Relaxed point defects in BaLiTeF (P4/nmm)

Each is one defect in a periodic cell, named by the atoms that it adds and removes. Nearby atoms may have rearranged, and its site needn't be the most stable one. Unless it was free, the lattice is the bulk crystal's, which may come from another functional.

Li in place of one Te atom (Ba12F12Li13Te11, charge +1), relaxed in r2SCAN:
48
Lattice="-4.5208 9.0417 0 -4.5208 0 -9.7091 -9.0417 -9.0417 0" pbc="T T T"
Li -7.909 -1.294 -9.584
Li -10.36 1.138 -9.583
Li -5.46 1.124 -9.572
Li -7.906 3.557 -9.573
Te -10.175 -5.657 -8.115
Te -14.687 -1.132 -8.098
Te -10.181 -1.124 -8.105
Te -5.638 -1.133 -8.089
Te -10.178 3.399 -8.099
Te -5.644 3.382 -8.082
Ba -12.425 -7.912 -6.304
Ba -12.413 -3.405 -6.335
Ba -7.913 -3.401 -6.347
Ba -12.438 1.119 -6.297
Ba -7.918 1.137 -6.32
Ba -7.924 5.676 -6.307
F -10.157 -3.385 -4.903
F -12.417 -1.157 -4.896
F -7.926 -1.141 -4.907
F -10.174 1.131 -4.877
F -12.423 3.391 -4.898
F -7.922 3.409 -4.896
F -10.191 5.641 -4.898
F -5.643 5.649 -4.909
F -10.197 -7.915 -4.824
F -12.431 -5.675 -4.838
F -3.382 -1.102 -4.832
F -5.632 1.13 -4.839
Ba -10.131 -5.604 -3.471
Ba -5.694 -1.175 -3.486
Ba -10.175 -1.134 -3.458
Ba -10.172 3.39 -3.456
Ba -5.692 3.426 -3.484
Ba -5.599 7.863 -3.475
Te -12.421 -3.456 -1.68
Te -7.908 -3.396 -1.672
Te -12.471 1.115 -1.679
Te -7.876 1.146 -1.684
Te -7.919 5.707 -1.686
Li -3.384 1.132 -1.531
Li -7.903 -5.65 -0.046
Li -10.15 -3.389 -0.023
Li -5.669 -3.392 -0.035
Li -12.411 -1.164 -0.043
Li -7.924 -1.136 -0.049
Li -10.173 1.123 -0.036
Li -7.923 3.419 -0.05
Li -5.647 5.65 -0.046

Li in place of one Te atom (Ba12F12Li13Te11, charge +3), loosely relaxed in r2SCAN:
48
Lattice="-4.5208 9.0417 0 -4.5208 0 -9.7091 -9.0417 -9.0417 0" pbc="T T T"
Li -7.861 -1.571 -9.605
Li -5.205 1.085 -9.59
Li -10.815 1.16 -9.612
Li -7.883 3.912 -9.582
Li -8.161 1.225 -8.85
Te -10.038 -0.955 -8.263
Te -10.081 3.302 -8.269
Te -10.16 -5.664 -8.172
Te -5.713 -1.071 -8.163
Te -5.777 3.238 -8.176
Te -14.681 -1.144 -8.139
Ba -12.406 -3.433 -6.438
Ba -7.905 -3.409 -6.402
Ba -12.401 -7.915 -6.334
Ba -12.45 1.122 -6.309
Ba -7.913 5.697 -6.332
Ba -7.844 1.124 -5.876
F -10.162 -3.384 -5.013
F -12.396 -1.197 -4.998
F -12.41 3.414 -4.973
F -10.185 5.642 -4.972
F -5.613 5.619 -4.992
F -12.415 -5.673 -4.87
F -7.904 -1.253 -4.861
F -10.229 1.127 -4.858
F -10.214 -7.908 -4.824
F -3.383 -1.1 -4.837
F -7.897 3.503 -4.841
F -5.48 1.121 -4.682
Ba -10.096 -5.573 -3.551
Ba -14.606 -1.198 -3.579
Ba -5.674 -1.253 -3.454
Ba -10.197 -1.195 -3.482
Ba -10.224 3.428 -3.461
Ba -5.635 3.484 -3.471
Te -7.932 1.145 -1.857
Te -12.405 -3.411 -1.771
Te -12.485 1.1 -1.777
Te -7.876 5.695 -1.769
Te -7.918 -3.411 -1.667
Li -7.978 3.444 -0.156
Li -7.897 -5.672 -0.102
Li -10.127 -3.384 -0.058
Li -5.669 -3.401 -0.088
Li -12.384 -1.165 -0.092
Li -7.968 -1.152 -0.135
Li -10.189 1.113 -0.087
Li -5.626 5.676 -0.134

Li in place of one Te atom (Ba12F12Li13Te11, charge -1, atomic moments summing to 0.5 μB), loosely relaxed in r2SCAN:
48
Lattice="-4.5208 9.0417 0 -4.5208 0 -9.7091 -9.0417 -9.0417 0" pbc="T T T"
Li -10.158 1.148 -9.702
Li -5.658 1.109 -9.677
Li -7.887 -1.055 -9.619
Li -7.923 3.311 -9.612
Te -10.17 -5.647 -8.101
Te -10.213 -1.168 -8.07
Te -14.691 -1.129 -8.094
Te -10.227 3.43 -8.051
Te -5.602 -1.169 -8.027
Te -5.611 3.41 -8.04
Ba -7.942 1.125 -6.446
Ba -12.427 -3.375 -6.3
Ba -7.917 -3.385 -6.294
Ba -12.401 1.132 -6.346
Ba -7.909 5.63 -6.296
Ba -12.433 -7.915 -6.224
F -5.747 1.13 -4.973
F -12.412 -5.601 -4.89
F -10.167 -3.398 -4.85
F -12.411 -1.119 -4.867
F -7.934 -1.116 -4.896
F -14.613 1.13 -4.949
F -10.166 1.127 -4.893
F -12.422 3.381 -4.869
F -7.939 3.364 -4.895
F -5.64 5.668 -4.864
F -7.901 7.858 -4.889
F -5.662 -3.394 -4.846
Ba -5.661 -1.07 -3.462
Ba -5.665 3.345 -3.467
Ba -10.165 -5.71 -3.428
Ba -10.167 -1.119 -3.435
Ba -10.164 3.372 -3.438
Ba -5.638 7.952 -3.43
Li -3.392 1.134 -1.778
Te -7.906 -3.391 -1.657
Te -7.91 5.716 -1.651
Te -12.429 -3.467 -1.638
Te -12.401 1.116 -1.642
Te -7.934 1.139 -1.647
Li -7.917 -5.671 -0.018
Li -10.172 -3.413 -0.004
Li -5.642 -3.375 -0.021
Li -12.434 -1.146 -0.02
Li -7.914 -1.118 -0.033
Li -10.174 1.129 -0.02
Li -7.909 3.407 -0.038
Li -5.651 5.654 -0.006

Li in place of one Te atom (Ba12F12Li13Te11, charge -3, atomic moments summing to 0.5 μB), loosely relaxed in r2SCAN:
48
Lattice="-4.5208 9.0417 0 -4.5208 0 -9.7091 -9.0417 -9.0417 0" pbc="T T T"
Li -12.458 -5.681 -9.694
Li -16.998 -1.081 -9.703
Li -5.76 1.128 -9.684
Te -10.156 -5.638 -8.091
Te -10.202 -1.182 -8.053
Te -14.695 -1.113 -8.103
Te -5.621 -1.205 -8.001
Te -10.223 3.43 -8.041
Te -5.603 3.441 -8.003
Ba -7.949 1.112 -6.498
Ba -12.383 1.144 -6.365
Ba -7.917 -3.388 -6.251
Ba -12.446 -3.313 -6.306
Ba -7.901 5.568 -6.307
Ba -3.39 1.128 -6.067
F -12.394 -5.49 -4.957
F -14.539 1.144 -4.989
F -5.826 1.118 -5.01
F -7.901 7.747 -4.956
F -7.95 -1.115 -4.884
F -10.171 1.117 -4.898
F -7.954 3.32 -4.903
F -5.639 5.69 -4.864
F -10.191 -3.369 -4.844
F -12.416 -1.077 -4.849
F -12.414 3.37 -4.847
F -10.168 5.611 -4.829
Ba -5.581 3.305 -3.461
Ba -10.252 -5.731 -3.396
Ba -10.17 -1.113 -3.419
Ba -5.583 -1.048 -3.449
Ba -10.157 3.353 -3.425
Ba -5.728 7.996 -3.408
Li -3.392 1.128 -1.781
Te -7.9 5.586 -1.665
Te -7.912 -3.394 -1.644
Te -12.428 -3.324 -1.633
Te -7.933 1.108 -1.63
Te -12.405 1.15 -1.627
Li -10.19 -3.409 -0.003
Li -5.602 -3.375 -0.022
Li -7.886 -1.12 -0.024
Li -3.372 -1.057 -0.015
Li -10.187 1.139 -0.004
Li -5.527 1.126 -0.029
Li -3.381 3.301 -0.026
Li -7.878 3.369 -0.035
Li -5.66 5.649 -0.01

Li in place of one Te atom (Ba12F12Li13Te11, charge +2, atomic moments summing to 0.2 μB), loosely relaxed in r2SCAN:
48
Lattice="-4.5208 9.0417 0 -4.5208 0 -9.7091 -9.0417 -9.0417 0" pbc="T T T"
Li -8.028 1.168 -9.001
Te -10.166 -5.662 -8.163
Te -5.723 -1.053 -8.184
Te -10.063 -0.998 -8.223
Te -10.077 3.298 -8.238
Te -5.757 3.269 -8.177
Te -14.687 -1.133 -8.141
Ba -12.416 -7.92 -6.365
Ba -12.424 -3.41 -6.411
Ba -7.91 -3.395 -6.419
Ba -7.906 5.674 -6.353
Ba -12.445 1.119 -6.336
Ba -7.873 1.128 -5.94
F -10.163 -3.394 -4.988
F -12.418 -1.177 -4.974
F -12.422 3.417 -4.965
F -5.625 5.629 -4.961
F -10.184 5.657 -4.965
F -10.212 -7.905 -4.861
F -12.424 -5.669 -4.891
F -7.895 -1.238 -4.858
F -3.395 -1.112 -4.873
F -10.233 1.13 -4.86
F -7.89 3.486 -4.843
F -5.516 1.124 -4.737
Ba -5.607 7.875 -3.553
Ba -10.126 -5.607 -3.522
Ba -10.199 -1.184 -3.481
Ba -10.214 3.429 -3.461
Ba -5.646 -1.215 -3.432
Ba -5.621 3.459 -3.445
Te -12.446 1.123 -1.764
Te -7.942 1.136 -1.827
Te -12.42 -3.373 -1.748
Te -7.915 -3.405 -1.657
Te -7.897 5.639 -1.739
Li -7.909 -5.675 -0.084
Li -5.653 -3.395 -0.064
Li -3.362 -1.402 -0.062
Li -12.41 -1.123 -0.082
Li -7.941 -1.129 -0.102
Li -10.183 1.12 -0.086
Li -6.024 1.138 -0.077
Li -0.874 1.113 -0.066
Li -7.945 3.389 -0.114
Li -3.365 3.704 -0.051
Li -5.637 5.665 -0.093
Li -10.158 -3.388 -0.05

Li in place of one Te atom (Ba12F12Li13Te11, charge -2, atomic moments summing to 0.3 μB), relaxed in r2SCAN:
48
Lattice="-4.5208 9.0417 0 -4.5208 0 -9.7091 -9.0417 -9.0417 0" pbc="T T T"
Te -10.168 -5.649 -8.079
Te -10.198 -1.182 -8.057
Te -14.694 -1.122 -8.079
Te -10.206 3.427 -8.057
Te -5.62 -1.178 -8.025
Te -5.616 3.429 -8.029
Ba -7.924 1.116 -6.457
Ba -7.913 -3.384 -6.262
Ba -12.445 -3.345 -6.285
Ba -12.418 1.143 -6.334
Ba -7.899 5.599 -6.298
Ba -12.434 -7.915 -6.198
F -5.754 1.122 -4.951
F -12.404 -5.566 -4.921
F -12.417 -1.09 -4.856
F -7.941 -1.115 -4.886
F -14.608 1.14 -4.926
F -10.17 1.122 -4.902
F -7.941 3.337 -4.894
F -12.417 3.378 -4.858
F -5.644 5.678 -4.853
F -7.902 7.818 -4.924
F -10.176 -3.375 -4.842
F -10.17 5.62 -4.837
Ba -10.205 -5.685 -3.395
Ba -10.164 -1.107 -3.421
Ba -5.625 -1.092 -3.435
Ba -5.623 3.348 -3.439
Ba -10.159 3.355 -3.427
Ba -5.686 7.95 -3.393
Te -7.911 -3.393 -1.656
Te -12.435 -3.323 -1.652
Li -3.39 1.13 -1.724
Te -7.901 5.581 -1.667
Te -7.923 1.108 -1.635
Te -12.412 1.151 -1.638
Li -7.932 -5.663 -0.002
Li -10.189 -3.404 -0.007
Li -5.625 -3.384 -0.026
Li -12.456 -1.101 -0.012
Li -7.897 -1.127 -0.023
Li -3.378 -1.069 -0.044
Li -10.176 1.132 -0.017
Li -5.567 1.127 -0.049
Li -1.204 1.131 -0.012
Li -3.384 3.323 -0.047
Li -7.891 3.367 -0.032
Li -5.651 5.653 -0.015

Li in place of one Te atom (Ba12F12Li13Te11, charge -4, atomic moments summing to 0.3 μB), loosely relaxed in r2SCAN:
48
Lattice="-4.5208 9.0417 0 -4.5208 0 -9.7091 -9.0417 -9.0417 0" pbc="T T T"
Li -12.469 -5.687 -9.693
Li -16.998 -1.073 -9.7
Li -5.745 1.127 -9.689
Te -10.158 -5.63 -8.109
Te -14.685 -1.12 -8.113
Te -10.206 -1.183 -8.043
Te -5.615 -1.219 -7.979
Te -10.231 3.424 -8.027
Te -5.599 3.451 -7.979
Ba -7.954 1.11 -6.507
Ba -12.378 1.146 -6.377
Ba -7.914 -3.393 -6.253
Ba -12.442 -3.312 -6.294
Ba -7.9 5.567 -6.298
Ba -12.431 -7.914 -6.092
F -12.382 -5.495 -4.95
F -14.544 1.139 -5.009
F -5.82 1.117 -5.038
F -7.954 -1.127 -4.889
F -10.175 1.116 -4.898
F -7.983 3.322 -4.91
F -5.632 5.717 -4.859
F -7.888 7.751 -4.948
F -10.186 -3.376 -4.83
F -12.417 -1.078 -4.838
F -12.417 3.375 -4.833
F -10.17 5.601 -4.809
Ba -5.593 3.296 -3.479
Ba -10.253 -5.765 -3.372
Ba -10.177 -1.096 -3.405
Ba -5.582 -1.026 -3.446
Ba -10.168 3.331 -3.4
Ba -5.717 8.021 -3.382
Li -3.399 1.134 -1.771
Te -7.898 5.572 -1.666
Te -7.913 -3.389 -1.638
Te -12.431 -3.309 -1.633
Te -12.407 1.149 -1.603
Te -7.936 1.105 -1.65
Li -5.563 1.137 -0.051
Li -3.383 3.253 -0.064
Li -10.193 -3.424 -0.002
Li -5.597 -3.35 -0.026
Li -7.876 -1.09 -0.03
Li -3.371 -1.002 -0.043
Li -10.16 1.135 -0.025
Li -7.865 3.337 -0.044
Li -5.659 5.636 -0.011

Li in place of one Ba atom (Ba11F12Li13Te12, charge -1), relaxed in r2SCAN:
48
Lattice="-4.5208 9.0417 0 -4.5208 0 -9.7091 -9.0417 -9.0417 0" pbc="T T T"
Li -12.431 -5.674 -9.689
Li -16.948 -1.107 -9.686
Li -14.725 1.129 -9.668
Li -5.606 1.135 -9.655
Te -10.14 -5.623 -8.113
Te -14.661 -1.159 -8.117
Te -5.677 -1.156 -8.114
Te -10.18 -1.124 -8.091
Te -10.176 3.387 -8.085
Te -5.681 3.419 -8.11
Ba -12.445 -3.502 -6.311
Ba -7.915 -3.397 -6.334
Ba -12.541 1.115 -6.311
Ba -7.808 1.155 -6.318
Ba -7.897 5.767 -6.313
Li -3.383 1.154 -5.121
F -10.181 -3.403 -4.885
F -12.445 -1.154 -4.901
F -7.904 -1.117 -4.897
F -10.174 1.124 -4.926
F -12.449 3.374 -4.892
F -7.896 3.414 -4.903
F -10.167 5.664 -4.894
F -5.65 5.654 -4.877
F -10.318 -7.907 -4.821
F -12.425 -5.832 -4.834
F -3.386 -0.967 -4.832
F -5.501 1.133 -4.841
Ba -10.181 -1.125 -3.481
Ba -5.639 -1.109 -3.466
Ba -10.171 3.374 -3.496
Ba -5.64 3.376 -3.472
Ba -5.657 7.923 -3.457
Ba -10.18 -5.665 -3.442
Te -12.437 -3.377 -1.694
Te -7.899 -3.401 -1.7
Te -12.427 1.127 -1.683
Te -7.914 1.127 -1.677
Te -7.917 5.652 -1.711
Te -3.39 1.133 -1.623
Li -10.166 -3.392 -0.033
Li -5.642 -3.394 -0.033
Li -7.917 -1.16 -0.038
Li -3.392 -1.151 -0.025
Li -5.66 1.133 -0.003
Li -7.917 3.404 -0.039
Li -3.389 3.425 -0.018
Li -5.664 5.653 -0.031

Ba in place of one F atom (Ba13F11Li12Te12, charge +1, atomic moments summing to 0.7 μB), relaxed in r2SCAN:
48
Lattice="-4.5208 9.0417 0 -4.5208 0 -9.7091 -9.0417 -9.0417 0" pbc="T T T"
Li -10.121 -3.319 -9.658
Li -7.962 -1.171 -9.658
Li -12.341 -1.11 -9.68
Li -12.365 3.393 -9.688
Li -10.183 5.577 -9.652
Li -10.213 1.127 -9.584
Li -7.961 3.397 -9.638
Te -10.07 -5.548 -8.097
Te -14.574 -1.228 -8.113
Te -5.682 -1.206 -8.102
Te -5.674 3.452 -8.106
Te -10.161 -1.121 -7.982
Te -10.163 3.379 -7.986
Ba -12.351 -7.921 -7.867
Ba -7.888 -3.398 -6.267
Ba -7.899 5.648 -6.259
Ba -12.394 -3.377 -6.232
Ba -12.432 1.132 -6.225
Ba -7.881 1.129 -6.233
F -7.886 -5.636 -4.788
F -10.119 -3.364 -4.804
F -7.9 -1.151 -4.829
F -12.417 -1.142 -4.779
F -10.154 1.14 -4.804
Ba -3.24 1.139 -4.781
F -7.901 3.417 -4.832
F -10.172 5.633 -4.824
F -5.633 5.646 -4.829
F -12.4 -5.409 -4.569
F -5.843 1.142 -4.579
F -7.875 7.675 -4.591
Ba -10.137 -1.103 -3.41
Ba -10.134 3.389 -3.406
Ba -5.732 -1.229 -3.317
Ba -5.758 3.484 -3.29
Ba -10.017 -5.489 -3.236
Ba -5.521 7.74 -3.222
Te -12.396 -3.463 -1.597
Te -7.849 -3.316 -1.627
Te -12.392 1.131 -1.553
Te -7.845 1.129 -1.635
Te -7.913 5.638 -1.575
Te -3.464 1.122 -1.521
Li -7.826 -5.434 -0.08
Li -12.378 -1.352 -0.072
Li -9.937 1.132 -0.087
Li -1.271 1.125 -0.064
Li -10.122 -3.393 -0.018

Ba in place of one F atom (Ba13F11Li12Te12, charge +3), relaxed in r2SCAN:
48
Lattice="-4.5208 9.0417 0 -4.5208 0 -9.7091 -9.0417 -9.0417 0" pbc="T T T"
Li -12.406 -5.599 -9.688
Li -12.411 -1.079 -9.672
Li -12.458 3.338 -9.68
Li -10.154 -3.481 -9.614
Li -14.639 -3.205 -9.564
Li -16.98 -1.077 -9.629
Li -10.275 5.567 -9.647
Te -10.11 -1.22 -8.083
Te -5.785 -1.214 -8.138
Te -10.112 3.419 -8.087
Te -5.72 3.504 -8.149
Te -10.209 -5.764 -7.94
Te -14.707 -0.99 -7.937
Ba -12.04 1.111 -6.754
Ba -3.871 1.121 -6.796
Ba -7.942 1.117 -6.299
Ba -12.438 -3.404 -6.233
Ba -7.987 -3.43 -6.194
Ba -7.892 5.675 -6.224
F -5.676 -3.399 -4.854
F -3.066 -0.803 -4.858
F -10.198 1.15 -4.914
F -5.681 1.094 -4.941
F -7.912 3.375 -4.855
Ba -10.237 -7.865 -4.799
F -12.138 -5.972 -4.842
F -8.314 -5.981 -4.817
F -7.954 -1.135 -4.826
F -12.836 -0.746 -4.805
F -5.596 5.551 -4.769
F -10.262 -3.297 -4.722
Ba -5.652 -1.122 -3.46
Ba -10.205 3.363 -3.455
Ba -10.216 -0.992 -3.397
Ba -5.642 3.256 -3.441
Ba -5.681 7.434 -2.952
Ba -10.143 -5.169 -2.879
Te -3.313 1.11 -1.758
Te -7.911 1.124 -1.615
Te -12.562 1.158 -1.648
Te -8.016 5.511 -1.624
Te -7.823 -3.273 -1.54
Te -12.435 -3.342 -1.421
Li -3.459 -1.205 -0.075
Li -5.573 1.11 -0.084
Li -10.197 1.148 -0.029
Li -1.243 1.123 -0.034
Li -3.425 3.359 -0.004

Ba in place of one F atom (Ba13F11Li12Te12, charge -1, atomic moments summing to 0.8 μB), loosely relaxed in r2SCAN:
48
Lattice="-4.5208 9.0417 0 -4.5208 0 -9.7091 -9.0417 -9.0417 0" pbc="T T T"
Li -5.707 1.114 -9.705
Li -10.172 5.627 -9.667
Li -7.934 -1.184 -9.648
Li -10.216 1.131 -9.559
Li -7.93 3.424 -9.641
Te -10.032 -5.514 -8.166
Te -14.525 -1.271 -8.227
Te -5.685 -1.202 -8.067
Te -5.658 3.444 -8.094
Te -10.175 -1.142 -8.004
Te -10.168 3.41 -7.997
Ba -12.259 -7.926 -7.657
Ba -12.383 -3.426 -6.261
Ba -7.893 -3.396 -6.272
Ba -7.912 1.148 -6.285
Ba -7.883 5.734 -6.276
Ba -12.492 1.117 -6.247
F -7.915 3.456 -4.859
F -5.628 5.667 -4.872
F -10.116 -3.375 -4.823
F -5.659 -3.401 -4.828
F -12.363 -1.177 -4.813
F -7.929 -1.137 -4.842
F -10.156 1.125 -4.791
F -12.37 3.406 -4.81
Ba -3.298 1.114 -4.656
F -5.986 1.182 -4.578
F -12.461 -5.329 -4.513
F -7.915 7.552 -4.432
Ba -10.143 -1.137 -3.394
Ba -10.125 3.389 -3.413
Ba -10.053 -5.596 -3.315
Ba -5.742 -1.187 -3.335
Ba -5.756 3.513 -3.31
Ba -5.519 7.826 -3.297
Te -7.845 -3.383 -1.672
Te -12.417 -3.426 -1.602
Te -7.844 1.138 -1.612
Te -7.885 5.652 -1.582
Te -12.361 1.126 -1.516
Te -3.454 1.112 -1.397
Li -7.821 -5.521 -0.057
Li -10.122 -3.439 -0.073
Li -12.387 -1.276 -0.055
Li -9.965 1.135 -0.063
Li -5.594 -3.331 -0.011
Li -7.807 -1.15 -0.029
Li -7.841 3.42 -0.003

Ba in place of one F atom (Ba13F11Li12Te12, charge -3), loosely relaxed in r2SCAN:
48
Lattice="-4.5208 9.0417 0 -4.5208 0 -9.7091 -9.0417 -9.0417 0" pbc="T T T"
Li -12.361 -1.112 -9.68
Li -14.558 1.125 -9.656
Li -8.017 3.438 -9.655
Li -8.05 -1.276 -9.616
Li -10.407 1.124 -9.387
Te -5.693 -1.25 -8.262
Te -5.693 3.485 -8.261
Te -10.106 -5.598 -8.095
Te -14.612 -1.211 -8.13
Te -10.217 3.47 -7.951
Te -10.218 -1.216 -7.878
Ba -12.517 -7.971 -7.047
Ba -7.899 1.144 -6.372
Ba -12.391 -3.468 -6.152
Ba -7.869 -3.375 -6.21
Ba -7.854 5.713 -6.249
Ba -12.593 1.125 -6.107
F -13.01 -5.813 -5.353
F -3.827 -0.98 -5.321
F -7.867 -1.082 -4.87
F -5.747 1.123 -4.928
F -7.883 3.382 -4.9
F -10.076 -3.397 -4.773
F -12.283 -1.2 -4.773
F -10.103 1.135 -4.814
F -12.264 3.467 -4.788
F -10.115 5.673 -4.808
F -5.648 5.667 -4.812
Ba -2.67 1.231 -4.12
Ba -10.087 -1.127 -3.37
Ba -5.566 -1.052 -3.369
Ba -10.082 3.393 -3.385
Ba -5.629 3.351 -3.36
Ba -9.821 -5.572 -3.068
Ba -14.408 -1.167 -3.091
Te -12.34 -3.524 -1.738
Te -7.889 5.666 -1.705
Te -7.756 -3.267 -1.629
Te -7.884 1.156 -1.606
Te -12.299 1.124 -1.467
Te -3.706 1.051 -1.095
Li -7.794 -5.552 -0.051
Li -10.099 -3.346 -0.137
Li -12.325 -1.255 -0.077
Li -1.23 1.129 -0.086
Li -5.622 5.557 -0.107
Li -5.576 -3.355 -0.003
Li -7.883 3.436 -0.015

Ba in place of one F atom (Ba13F11Li12Te12, charge +2, atomic moments summing to 0.3 μB), loosely relaxed in r2SCAN:
48
Lattice="-4.5208 9.0417 0 -4.5208 0 -9.7091 -9.0417 -9.0417 0" pbc="T T T"
Li -14.658 -3.312 -9.669
Li -8.015 -1.174 -9.701
Li -7.999 3.377 -9.671
Li -10.197 5.527 -9.653
Li -10.135 -3.345 -9.579
Li -12.35 -1.069 -9.611
Li -10.197 1.12 -9.602
Li -12.38 3.355 -9.634
Ba -12.554 -7.91 -8.166
Te -5.725 -1.214 -8.152
Te -5.715 3.486 -8.121
Te -10.14 -5.664 -7.954
Te -14.652 -1.103 -7.962
Te -10.152 -1.112 -7.962
Te -10.158 3.351 -7.98
Ba -7.884 -3.395 -6.254
Ba -12.396 -3.364 -6.19
Ba -12.338 1.137 -6.157
Ba -7.862 1.127 -6.211
Ba -7.916 5.64 -6.238
Ba -3.079 1.13 -5.007
F -7.869 -5.619 -4.765
F -10.111 -3.358 -4.797
F -5.645 -3.394 -4.824
F -7.868 -1.143 -4.826
F -10.104 1.148 -4.773
F -7.878 3.403 -4.826
F -5.638 5.632 -4.814
F -12.42 -1.144 -4.745
F -5.644 1.128 -4.685
F -12.365 -5.457 -4.582
F -7.854 7.708 -4.594
Ba -10.109 -1.115 -3.409
Ba -10.109 3.418 -3.397
Ba -5.701 -1.22 -3.318
Ba -5.728 3.455 -3.304
Ba -10.001 -5.438 -3.206
Ba -5.534 7.684 -3.172
Te -3.481 1.114 -1.66
Te -12.389 -3.475 -1.587
Te -7.869 -3.27 -1.557
Te -12.397 1.135 -1.64
Te -7.841 1.127 -1.625
Te -7.943 5.598 -1.526
Li -1.42 1.132 -0.165
Li -7.831 -5.358 -0.066
Li -12.392 -1.416 -0.063
Li -9.898 1.135 -0.06

Ba in place of one F atom (Ba13F11Li12Te12, charge -2, atomic moments summing to 0.5 μB), loosely relaxed in r2SCAN:
48
Lattice="-4.5208 9.0417 0 -4.5208 0 -9.7091 -9.0417 -9.0417 0" pbc="T T T"
Li -5.701 1.084 -9.698
Li -10.164 5.634 -9.653
Li -7.926 -1.193 -9.648
Li -10.225 1.14 -9.552
Li -7.929 3.42 -9.647
Te -14.536 -1.271 -8.27
Te -10.025 -5.51 -8.175
Te -5.688 -1.192 -8.053
Te -5.651 3.429 -8.109
Te -10.176 -1.133 -8.013
Te -10.166 3.413 -8.001
Ba -12.25 -7.936 -7.633
Ba -12.38 -3.413 -6.279
Ba -7.89 -3.395 -6.279
Ba -7.909 1.153 -6.29
Ba -7.877 5.748 -6.285
Ba -12.522 1.131 -6.25
F -5.626 5.657 -4.911
F -10.116 -3.369 -4.842
F -5.657 -3.397 -4.84
F -12.349 -1.181 -4.802
F -7.936 -1.133 -4.825
F -10.159 1.124 -4.801
F -12.365 3.422 -4.793
F -7.914 3.463 -4.848
Ba -3.287 1.104 -4.661
F -5.989 1.194 -4.582
F -12.471 -5.323 -4.531
F -7.932 7.532 -4.395
Ba -10.143 -1.141 -3.373
Ba -10.129 3.399 -3.402
Ba -10.054 -5.6 -3.317
Ba -5.751 -1.188 -3.322
Ba -5.754 3.525 -3.304
Ba -5.515 7.808 -3.307
Te -7.844 -3.389 -1.665
Te -12.416 -3.434 -1.596
Te -7.848 1.148 -1.615
Te -7.878 5.648 -1.561
Te -12.359 1.132 -1.504
Te -3.453 1.099 -1.379
Li -7.815 -5.521 -0.059
Li -10.124 -3.45 -0.073
Li -12.405 -1.281 -0.072
Li -9.96 1.139 -0.057
Li -5.596 -3.331 -0.004
Li -7.807 -1.138 -0.043
Li -7.834 3.412 -0.007

Ba in place of one Te atom (Ba13F12Li12Te11, charge +2), relaxed in r2SCAN:
48
Lattice="-4.5208 9.0417 0 -4.5208 0 -9.7091 -9.0417 -9.0417 0" pbc="T T T"
Li -12.459 -5.684 -9.696
Li -10.161 -3.362 -9.679
Li -12.413 -1.084 -9.701
Li -10.165 5.641 -9.693
Li -14.7 -3.422 -9.645
Li -7.913 -1.012 -9.583
Li -10.121 1.131 -9.591
Li -5.734 1.132 -9.593
Li -7.899 3.28 -9.559
Te -10.166 -5.689 -8.098
Te -14.694 -1.122 -8.072
Te -10.193 3.401 -8.072
Te -10.207 -1.127 -8.047
Te -5.615 -1.135 -8.022
Te -5.634 3.389 -7.966
Ba -12.421 -7.919 -6.556
Ba -7.916 -3.396 -6.453
Ba -12.384 -3.416 -6.363
Ba -7.952 1.126 -6.359
Ba -7.951 5.677 -6.36
Ba -12.423 1.125 -6.305
F -5.643 5.681 -4.962
F -10.134 -3.34 -4.919
F -12.371 -1.17 -4.898
F -7.97 -1.159 -4.938
F -10.182 1.13 -4.856
F -12.379 3.412 -4.921
F -7.997 3.422 -4.925
F -10.214 5.581 -4.916
F -10.361 -7.914 -4.57
F -12.431 -5.836 -4.586
F -3.372 -0.926 -4.573
F -5.448 1.131 -4.582
Ba -9.932 -5.416 -3.455
Ba -5.885 -1.366 -3.485
Ba -5.908 3.601 -3.483
Ba -14.444 -1.335 -3.411
Ba -10.152 -1.112 -3.432
Ba -10.186 3.364 -3.42
Ba -3.397 1.144 -2.981
Te -7.795 1.148 -1.69
Te -12.406 -3.562 -1.628
Te -7.914 -3.392 -1.555
Te -12.524 1.109 -1.643
Te -7.926 5.81 -1.635
Li -10.144 1.115 -0.058
Li -12.43 -1.174 -0.02
Li -7.887 3.404 -0.034

Ba in place of one Te atom (Ba13F12Li12Te11, charge +4), relaxed in r2SCAN:
48
Lattice="-4.5208 9.0417 0 -4.5208 0 -9.7091 -9.0417 -9.0417 0" pbc="T T T"
Li -13.753 -7.951 -9.275
Li -7.941 -1.993 -9.306
Li -11.176 1.181 -9.257
Li -7.87 4.354 -9.181
Te -10.141 -5.674 -8.182
Te -14.708 -1.147 -8.164
Te -5.71 -1.094 -8.224
Te -10.122 -1.014 -8.237
Te -5.703 3.281 -8.168
Te -10.112 3.362 -8.219
Ba -12.403 -3.434 -6.419
Ba -12.368 -7.906 -6.261
Ba -7.927 -3.441 -6.304
Ba -12.495 1.096 -6.198
Ba -7.929 5.771 -6.211
Ba -7.901 1.14 -6.064
F -10.181 -3.38 -4.979
F -12.395 -1.216 -4.957
F -5.615 5.647 -4.995
F -7.94 -1.195 -4.916
F -10.212 1.119 -4.865
F -12.401 3.388 -4.936
F -7.934 3.484 -4.904
F -10.205 5.645 -4.938
F -12.414 -5.691 -4.835
F -3.387 -1.043 -4.755
F -5.542 1.127 -4.763
F -10.234 -7.926 -4.743
Ba -10.079 -5.553 -3.561
Ba -14.572 -1.238 -3.55
Ba -5.698 3.489 -3.576
Ba -10.183 -1.177 -3.486
Ba -5.753 -1.225 -3.505
Ba -10.198 3.402 -3.469
Te -12.398 -3.564 -1.763
Te -12.51 1.086 -1.785
Te -7.839 1.166 -1.816
Te -7.922 5.774 -1.807
Te -7.916 -3.407 -1.742
Ba -3.414 1.207 -0.297
Li -7.847 -5.615 -0.153
Li -12.355 -1.264 -0.161
Li -7.978 -1.189 -0.165
Li -7.979 3.519 -0.188
Li -5.655 5.638 -0.234
Li -10.053 -3.385 -0.096
Li -5.751 -3.421 -0.116
Li -10.172 1.111 -0.087
